Computed properties of FrPdH2 (Cmcm)

The starting structure is a guess, made by putting other elements into another crystal's structure, with its cell estimated from like compounds, by learned potentials and a fit to DFT's volumes.

We optimised the atoms and lattice with plane-wave r2SCAN in our DFT code, keeping the symmetry. For comparison we relaxed it with the hybrid HSE06 (our DFT code), PBEsol (our DFT code) and the machine-learned potential PET-MAD-S 1.6.

Computing times, on virtual CPUs of a shared Intel Xeon server
Method | k-points | One run
r2SCAN (our DFT code) | 7×7×7 | 79 s on 1 CPU
r2SCAN (VASP) | 7×7×7 | not given
PBEsol (our DFT code) | 7×7×7 | 60 s on 1 CPU
SCAN (VASP) | 7×7×7 | not given
r2SCAN-L (VASP) | 7×7×7 | not given
HSE06 (our DFT code) | 6×6×6 | 64 s on 6 CPUs
HISS (our DFT code) | 6×6×6 | 71 s on 6 CPUs
PET-MAD-S 1.6 | n/a | under 1 s on 1 CPU
One run is the wall time to compute the 8-atom cell from scratch, at fixed geometry with those k-points, plus any analysis of its bands, orbitals and charges, which differs between methods.

HSE06 tends to make a metal's bands too wide and its moments too large, so a GGA is often nearer to measurement. The density of states is a broadened average over interpolated bands, and can be 20% or more from the value at the Fermi level itself.

The crystal is orthorhombic (Cmcm). Its primitive cell in extended XYZ format, in Å:
8
Lattice="2.9414 -5.779 0 2.9414 5.779 0 0 0 5.4565" pbc="T T T"
H 2.941 -1.119 2.754
H 2.941 1.119 2.702
H 2.941 1.119 0.026
H 2.941 -1.119 5.431
Pd 2.941 -0.069 1.364
Pd 2.941 0.069 4.092
Fr 2.941 -4.017 1.364
Fr 2.941 4.017 4.092

At 0 K, r2SCAN finds no imaginary vibration at the zone centre, though HSE06 finds it unstable, with imaginary vibration at the zone centre (down to 418i cm⁻¹).

Property | r2SCAN | HSE06 | PBEsol | PET-MAD-S 1.6
Formation energy (eV/atom) | −0.301 | −0.328 | −0.281 | −0.328
Volume per atom (Å³) | 23.19 | 23.78 | 22.22 | 24.18
Bulk modulus (GPa) | n/a | n/a | 21 | n/a
Density of states within 0.4 eV of E_F (states/eV per atom) | 0.12 | 0.16 | 0.13 | n/a
Shear modulus (GPa) | n/a | n/a | 7 | n/a
Debye temperature from elasticity (K) | n/a | n/a | 128 | n/a

It has no band gap in r2SCAN. It has none in HSE06 or HISS either.